Relaxed structures from a DFT study of In on Si's site at the Lomer edge dislocation in Si (Fd-3m)

They can include metastable forms and reference structures, such as a clean host or a free molecule. Learned potentials proposed many of the starting structures, and made any amorphous part.

The defect in the dipole's cell (InSi559, net moment 0.4 μB), relaxed in r2SCAN:
560
Lattice="19.118 -19.3038 -1.9265 19.1181 19.3038 1.9234 0 0 15.3992" pbc="T T T"
Si 19.204 -17.247 0
Si 21.218 -15.866 -0.001
Si 17.402 -15.827 0.006
Si 15.894 -11.681 -0.001
Si 19.631 -11.736 -0.001
Si 23.47 -11.732 -0.003
Si 12.125 -11.558 -0.001
Si 25.448 -10.367 -0.003
Si 10.195 -10.293 0
Si 14.05 -10.294 0
Si 17.783 -10.318 -0.001
Si 21.552 -10.342 -0.002
Si 8.272 -6.475 0
Si 12.112 -6.475 0
Si 15.822 -6.31 -0.001
Si 19.527 -6.192 -0.002
Si 23.4 -6.16 -0.003
Si 27.349 -6.052 0.022
Si 31.274 -6.052 0.023
Si 10.193 -5.24 0
Si 6.49 -5.024 0.001
Si 13.895 -5.023 -0.001
Si 17.575 -4.813 -0.002
Si 21.392 -4.802 -0.004
Si 25.291 -4.732 -0.008
Si 33.333 -4.733 -0.005
Si 9.002 -1.246 0.001
Si 11.382 -1.247 0.001
Si 5.415 -0.765 0.001
Si 14.967 -0.764 -0.001
Si 1.55 -0.706 0.001
Si 18.835 -0.706 -0.001
Si 22.707 -0.661 -0.003
Si 35.918 -0.661 -0.002
Si 26.597 -0.509 0.008
Si 32.031 -0.508 0.01
Si 29.311 -4.645 0.085
Si 18.849 -18.592 1.923
Si 17.587 -14.477 1.929
Si 21.397 -14.495 1.923
Si 19.536 -13.1 1.926
Si 23.396 -13.135 1.923
Si 15.825 -12.993 1.924
Si 10.192 -9.014 1.924
Si 14.048 -9.01 1.924
Si 17.782 -8.982 1.923
Si 21.552 -8.951 1.922
Si 25.442 -8.946 1.932
Si 29.312 -8.928 1.925
Si 8.262 -7.748 1.925
Si 12.126 -7.748 1.925
Si 15.893 -7.622 1.924
Si 19.626 -7.56 1.923
Si 23.47 -7.566 1.921
Si 27.36 -7.5 1.93
Si 10.192 -3.995 1.925
Si 6.584 -3.724 1.926
Si 13.8 -3.723 1.924
Si 17.381 -3.457 1.922
Si 21.21 -3.432 1.921
Si 25.159 -3.338 1.919
Si 33.466 -3.339 1.921
Si 29.314 -3.139 1.941
Si 8.505 -2.48 1.925
Si 11.88 -2.479 1.926
Si 4.988 -2.099 1.925
Si 15.396 -2.096 1.924
Si 19.194 -2.05 1.923
Si 23.054 -2.016 1.92
Si 35.572 -2.017 1.921
Si 27.053 -1.891 1.911
Si 31.573 -1.893 1.912
Si 7.94 1.895 1.925
Si 12.444 1.895 1.925
Si 3.942 2.023 1.926
Si 16.444 2.022 1.924
Si 20.301 2.055 1.923
Si 24.083 2.116 1.935
Si 34.544 2.119 1.935
Si 27.627 2.477 1.917
Si 30.999 2.477 1.918
Si 10.192 3.112 1.925
Si 6.046 3.344 1.925
Si 14.34 3.343 1.925
Si 18.288 3.437 1.925
Si 22.107 3.474 1.931
Si 25.704 3.721 1.923
Si 32.923 3.721 1.923
Si 29.314 3.995 1.924
Si 8.258 7.486 1.925
Si 12.13 7.485 1.925
Si 16.035 7.57 1.924
Si 19.875 7.566 1.925
Si 23.61 7.622 1.923
Si 27.378 7.745 1.923
Si 10.193 8.93 1.924
Si 14.058 8.936 1.924
Si 17.953 8.959 1.924
Si 21.723 8.984 1.924
Si 25.456 9.009 1.924
Si 23.681 12.993 1.924
Si 16.107 13.142 1.924
Si 19.977 13.11 1.925
Si 18.115 14.5 1.923
Si 21.93 14.488 1.924
Si 19.199 -17.249 3.848
Si 21.214 -15.868 3.847
Si 17.391 -15.839 3.848
Si 15.893 -11.68 3.849
Si 19.633 -11.733 3.848
Si 12.126 -11.556 3.849
Si 10.195 -10.292 3.85
Si 14.051 -10.293 3.849
Si 17.782 -10.318 3.848
Si 21.553 -10.341 3.848
Si 12.112 -6.474 3.85
Si 15.823 -6.31 3.849
Si 19.529 -6.192 3.847
Si 23.397 -6.164 3.847
Si 27.351 -6.034 3.846
Si 31.274 -6.035 3.847
Si 13.896 -5.023 3.849
Si 17.577 -4.813 3.848
Si 21.395 -4.803 3.846
Si 25.289 -4.736 3.845
Si 33.336 -4.737 3.846
Si 14.971 -0.765 3.848
Si 18.843 -0.708 3.848
Si 22.719 -0.665 3.846
Si 35.905 -0.665 3.847
Si 26.662 -0.546 3.841
Si 31.964 -0.547 3.841
Si 7.545 0.544 3.85
Si 12.839 0.544 3.849
Si 3.604 0.668 3.85
Si 16.781 0.668 3.849
Si 20.658 0.711 3.848
Si 24.529 0.77 3.848
Si 34.099 0.771 3.847
Si 28.121 1.245 3.844
Si 30.505 1.243 3.845
Si 10.193 4.573 3.85
Si 6.171 4.741 3.85
Si 14.216 4.74 3.85
Si 18.108 4.807 3.849
Si 25.608 5.022 3.847
Si 33.016 5.023 3.847
Si 29.312 5.238 3.849
Si 8.231 6.037 3.849
Si 12.155 6.036 3.849
Si 16.108 6.167 3.849
Si 23.681 6.31 3.849
Si 27.393 6.473 3.849
Si 31.234 6.473 3.849
Si 21.723 10.32 3.849
Si 25.454 10.293 3.848
Si 17.954 10.351 3.849
Si 16.036 11.736 3.849
Si 19.879 11.742 3.849
Si 23.612 11.681 3.849
Si 22.12 15.844 3.849
Si 18.295 15.871 3.849
Si 20.311 17.253 3.848
Si 23.466 -11.738 3.851
Si 25.442 -10.377 3.853
Si 8.272 -6.475 3.85
Si 10.193 -5.24 3.85
Si 6.49 -5.024 3.851
Si 29.313 -4.562 3.866
Si 9.001 -1.246 3.85
Si 11.382 -1.246 3.85
Si 5.411 -0.766 3.85
Si 1.542 -0.708 3.85
Si 21.918 4.824 3.854
Si 19.97 6.201 3.852
Si 14.064 10.357 3.859
Si 12.146 11.804 3.856
Si 18.849 -18.591 5.774
Si 17.586 -14.477 5.768
Si 21.393 -14.499 5.772
Si 19.535 -13.102 5.771
Si 23.391 -13.143 5.772
Si 15.825 -12.993 5.773
Si 10.192 -9.014 5.775
Si 14.048 -9.01 5.774
Si 17.782 -8.982 5.773
Si 21.552 -8.951 5.773
Si 25.448 -8.935 5.772
Si 29.312 -8.924 5.772
Si 8.261 -7.748 5.775
Si 12.126 -7.748 5.775
Si 15.893 -7.622 5.774
Si 19.627 -7.559 5.772
Si 23.469 -7.566 5.772
Si 27.372 -7.48 5.771
Si 10.192 -3.995 5.775
Si 6.583 -3.723 5.776
Si 13.801 -3.723 5.774
Si 17.384 -3.458 5.772
Si 21.213 -3.432 5.772
Si 25.164 -3.339 5.771
Si 33.462 -3.341 5.773
Si 29.314 -3.11 5.772
Si 8.505 -2.48 5.775
Si 11.88 -2.479 5.775
Si 4.986 -2.099 5.775
Si 15.398 -2.097 5.773
Si 19.197 -2.05 5.773
Si 23.058 -2.017 5.772
Si 35.568 -2.017 5.772
Si 27.059 -1.889 5.772
Si 31.568 -1.89 5.772
Si 7.939 1.894 5.774
Si 12.445 1.894 5.774
Si 3.939 2.021 5.775
Si 16.446 2.021 5.773
Si 20.306 2.053 5.772
Si 24.103 2.099 5.773
Si 34.523 2.101 5.772
Si 27.625 2.475 5.772
Si 31.001 2.474 5.772
Si 10.192 3.11 5.774
Si 6.044 3.342 5.774
Si 14.341 3.341 5.774
Si 18.291 3.435 5.773
Si 22.118 3.462 5.774
Si 25.705 3.722 5.772
Si 32.921 3.722 5.772
Si 29.313 3.991 5.772
Si 8.257 7.482 5.776
Si 12.13 7.482 5.776
Si 16.039 7.565 5.778
Si 19.873 7.569 5.774
Si 23.611 7.622 5.773
Si 27.378 7.747 5.773
Si 10.194 8.927 5.775
Si 14.063 8.926 5.779
Si 17.952 8.96 5.775
Si 21.723 8.984 5.774
Si 25.456 9.011 5.773
Si 23.68 12.993 5.774
Si 16.109 13.139 5.774
Si 19.975 13.11 5.774
Si 18.111 14.499 5.773
Si 21.928 14.488 5.774
Si 19.204 -17.247 7.698
Si 21.217 -15.867 7.699
Si 17.402 -15.828 7.692
Si 15.894 -11.681 7.698
Si 19.63 -11.737 7.697
Si 23.465 -11.739 7.693
Si 12.125 -11.559 7.698
Si 25.441 -10.378 7.691
Si 10.195 -10.293 7.699
Si 14.05 -10.294 7.699
Si 17.782 -10.319 7.698
Si 21.551 -10.344 7.697
Si 8.271 -6.474 7.7
Si 12.112 -6.474 7.699
Si 15.823 -6.31 7.698
Si 19.529 -6.192 7.697
Si 23.397 -6.163 7.697
Si 27.351 -6.035 7.696
Si 31.273 -6.035 7.697
Si 10.193 -5.24 7.7
Si 6.49 -5.024 7.7
Si 13.896 -5.023 7.699
Si 17.577 -4.813 7.698
Si 21.395 -4.803 7.698
Si 25.289 -4.736 7.697
Si 33.336 -4.737 7.699
Si 29.312 -4.561 7.679
Si 9.002 -1.246 7.7
Si 11.383 -1.247 7.7
Si 5.411 -0.766 7.7
Si 14.971 -0.765 7.698
Si 1.542 -0.708 7.7
Si 18.843 -0.708 7.698
Si 22.719 -0.665 7.697
Si 35.906 -0.664 7.698
Si 26.662 -0.547 7.703
Si 31.964 -0.547 7.703
Si 7.545 0.544 7.699
Si 12.838 0.545 7.699
Si 3.604 0.669 7.7
Si 16.781 0.669 7.699
Si 20.658 0.712 7.698
Si 24.529 0.77 7.698
Si 34.099 0.772 7.698
Si 28.121 1.244 7.699
Si 30.505 1.244 7.7
Si 10.193 4.57 7.699
Si 6.17 4.739 7.699
Si 14.216 4.738 7.699
Si 18.111 4.803 7.698
Si 21.918 4.823 7.694
Si 25.608 5.022 7.698
Si 33.015 5.022 7.697
Si 29.312 5.238 7.696
Si 8.231 6.033 7.699
Si 12.154 6.033 7.699
Si 16.113 6.16 7.699
Si 19.971 6.2 7.696
Si 23.682 6.309 7.698
Si 27.392 6.473 7.697
Si 31.234 6.473 7.696
Si 17.953 10.35 7.7
Si 21.722 10.32 7.699
Si 25.454 10.293 7.698
Si 14.058 10.368 7.699
Si 16.036 11.736 7.699
Si 19.878 11.742 7.699
Si 23.612 11.681 7.699
Si 12.133 11.824 7.699
Si 22.118 15.844 7.699
Si 18.291 15.87 7.699
Si 20.308 17.252 7.699
Si 18.857 -18.59 9.624
Si 17.586 -14.48 9.622
Si 21.397 -14.495 9.623
Si 19.535 -13.103 9.623
Si 23.396 -13.135 9.623
Si 15.826 -12.993 9.624
Si 10.192 -9.015 9.624
Si 14.048 -9.011 9.623
Si 17.782 -8.983 9.622
Si 21.551 -8.952 9.622
Si 25.441 -8.948 9.611
Si 29.312 -8.927 9.618
Si 8.261 -7.749 9.625
Si 12.125 -7.749 9.624
Si 15.893 -7.623 9.623
Si 19.625 -7.56 9.622
Si 23.468 -7.567 9.622
Si 27.357 -7.501 9.612
Si 10.192 -3.995 9.625
Si 6.584 -3.723 9.625
Si 13.8 -3.723 9.624
Si 17.381 -3.457 9.622
Si 21.21 -3.431 9.622
Si 25.159 -3.338 9.623
Si 33.468 -3.339 9.626
Si 29.314 -3.137 9.602
Si 8.505 -2.48 9.625
Si 11.88 -2.479 9.625
Si 4.988 -2.099 9.625
Si 15.396 -2.096 9.624
Si 19.194 -2.05 9.623
Si 23.054 -2.016 9.623
Si 35.572 -2.016 9.624
Si 27.055 -1.892 9.632
Si 31.574 -1.891 9.633
Si 7.94 1.894 9.624
Si 12.444 1.895 9.624
Si 3.942 2.022 9.624
Si 16.444 2.022 9.623
Si 20.302 2.055 9.622
Si 24.083 2.116 9.61
Si 34.543 2.119 9.61
Si 27.627 2.476 9.626
Si 30.999 2.477 9.627
Si 10.192 3.11 9.624
Si 6.045 3.343 9.624
Si 14.34 3.342 9.624
Si 18.288 3.436 9.624
Si 22.107 3.473 9.617
Si 25.704 3.721 9.622
Si 32.924 3.721 9.622
Si 29.314 3.995 9.621
Si 8.257 7.482 9.622
Si 12.13 7.482 9.622
Si 16.04 7.564 9.62
Si 19.876 7.565 9.623
Si 23.611 7.621 9.623
Si 27.378 7.745 9.622
Si 10.193 8.927 9.623
Si 14.063 8.925 9.618
Si 17.953 8.958 9.624
Si 21.723 8.984 9.623
Si 25.456 9.009 9.623
Si 23.68 12.993 9.624
Si 16.109 13.139 9.625
Si 19.975 13.11 9.624
Si 18.111 14.499 9.625
Si 21.927 14.488 9.624
Si 19.205 -17.246 11.549
Si 21.219 -15.865 11.548
Si 17.397 -15.834 11.548
Si 15.894 -11.681 11.548
Si 19.631 -11.736 11.548
Si 23.47 -11.732 11.548
Si 12.126 -11.559 11.548
Si 25.447 -10.367 11.547
Si 10.194 -10.294 11.549
Si 14.051 -10.294 11.549
Si 17.783 -10.319 11.548
Si 21.553 -10.342 11.548
Si 8.272 -6.475 11.549
Si 12.112 -6.475 11.549
Si 15.822 -6.31 11.548
Si 19.527 -6.192 11.546
Si 23.4 -6.16 11.546
Si 27.352 -6.052 11.517
Si 31.274 -6.052 11.519
Si 10.193 -5.24 11.55
Si 6.491 -5.025 11.55
Si 13.895 -5.024 11.549
Si 17.575 -4.813 11.548
Si 21.392 -4.802 11.547
Si 25.292 -4.733 11.549
Si 29.312 -4.643 11.458
Si 9.002 -1.246 11.55
Si 11.382 -1.246 11.55
Si 5.415 -0.765 11.55
Si 14.967 -0.764 11.548
Si 1.55 -0.706 11.549
Si 18.835 -0.706 11.547
Si 22.707 -0.661 11.546
Si 35.919 -0.66 11.547
Si 26.6 -0.508 11.535
Si 32.03 -0.506 11.535
Si 7.547 0.545 11.55
Si 12.836 0.545 11.549
Si 3.609 0.67 11.55
Si 16.777 0.669 11.548
Si 20.65 0.712 11.548
Si 24.501 0.795 11.529
Si 34.129 0.797 11.528
Si 28.119 1.235 11.548
Si 30.509 1.234 11.549
Si 10.193 4.573 11.549
Si 6.171 4.742 11.549
Si 14.215 4.741 11.549
Si 18.107 4.807 11.549
Si 21.919 4.821 11.548
Si 25.607 5.02 11.548
Si 33.017 5.021 11.547
Si 29.312 5.237 11.547
Si 8.231 6.037 11.549
Si 12.154 6.037 11.549
Si 16.108 6.167 11.549
Si 19.971 6.199 11.549
Si 23.681 6.309 11.548
Si 27.392 6.472 11.547
Si 31.234 6.471 11.547
Si 17.954 10.349 11.548
Si 21.723 10.32 11.548
Si 25.454 10.292 11.547
Si 14.065 10.356 11.538
Si 16.037 11.735 11.549
Si 19.879 11.741 11.548
Si 23.612 11.68 11.548
Si 12.148 11.803 11.54
Si 22.12 15.845 11.549
Si 18.295 15.871 11.55
Si 20.311 17.253 11.549
Si 33.333 -4.734 11.552
Si 18.858 -18.59 13.474
Si 17.586 -14.48 13.474
Si 21.397 -14.495 13.473
Si 19.535 -13.103 13.473
Si 23.396 -13.135 13.472
Si 15.826 -12.993 13.473
Si 10.192 -9.014 13.474
Si 14.048 -9.011 13.473
Si 17.783 -8.982 13.473
Si 21.554 -8.95 13.472
Si 25.454 -8.928 13.471
Si 29.312 -8.922 13.472
Si 8.261 -7.749 13.475
Si 12.126 -7.749 13.474
Si 15.893 -7.622 13.473
Si 19.627 -7.559 13.472
Si 23.471 -7.564 13.471
Si 27.377 -7.474 13.47
Si 10.192 -3.996 13.475
Si 6.587 -3.724 13.475
Si 13.797 -3.724 13.473
Si 17.371 -3.458 13.472
Si 21.186 -3.43 13.471
Si 25.116 -3.322 13.47
Si 33.512 -3.323 13.473
In 29.317 -2.998 13.474
Si 8.507 -2.48 13.475
Si 11.878 -2.479 13.475
Si 4.994 -2.098 13.475
Si 15.39 -2.096 13.473
Si 19.179 -2.049 13.473
Si 23.024 -2.021 13.471
Si 35.603 -2.021 13.472
Si 26.919 -1.804 13.471
Si 31.713 -1.802 13.472
Si 7.941 1.895 13.474
Si 12.444 1.895 13.474
Si 3.943 2.023 13.475
Si 16.443 2.022 13.473
Si 20.301 2.056 13.473
Si 24.091 2.108 13.472
Si 34.536 2.111 13.472
Si 27.628 2.473 13.472
Si 30.999 2.473 13.473
Si 10.192 3.112 13.474
Si 6.046 3.344 13.474
Si 14.339 3.343 13.474
Si 18.288 3.437 13.474
Si 22.112 3.467 13.474
Si 25.705 3.719 13.472
Si 32.922 3.719 13.472
Si 29.314 3.993 13.472
Si 8.258 7.486 13.473
Si 12.129 7.485 13.473
Si 16.035 7.57 13.474
Si 19.874 7.566 13.474
Si 23.61 7.622 13.473
Si 27.378 7.745 13.472
Si 10.194 8.931 13.473
Si 14.057 8.936 13.474
Si 17.952 8.959 13.474
Si 21.722 8.984 13.474
Si 25.456 9.009 13.473
Si 23.681 12.993 13.473
Si 16.107 13.142 13.473
Si 19.976 13.11 13.473
Si 18.114 14.5 13.475
Si 21.929 14.488 13.474
Si 7.547 0.545 15.4
Si 12.836 0.546 15.399
Si 3.609 0.67 15.4
Si 16.777 0.67 15.399
Si 20.65 0.712 15.398
Si 24.499 0.797 15.417
Si 34.13 0.798 15.417
Si 28.118 1.233 15.395
Si 30.509 1.233 15.397
Si 10.193 4.574 15.399
Si 6.171 4.742 15.399
Si 14.215 4.741 15.399
Si 18.107 4.807 15.399
Si 21.919 4.821 15.399
Si 25.607 5.021 15.396
Si 33.017 5.021 15.396
Si 29.312 5.237 15.396
Si 8.232 6.038 15.399
Si 12.154 6.037 15.399
Si 16.108 6.167 15.399
Si 19.971 6.199 15.399
Si 23.681 6.309 15.398
Si 27.392 6.472 15.397
Si 31.234 6.472 15.397
Si 21.722 10.32 15.398
Si 25.454 10.292 15.397
Si 14.052 10.375 15.399
Si 17.952 10.351 15.399
Si 16.034 11.738 15.399
Si 19.878 11.743 15.399
Si 23.612 11.681 15.398
Si 12.129 11.83 15.397
Si 22.13 15.844 15.399
Si 18.319 15.872 15.399
Si 20.326 17.253 15.398
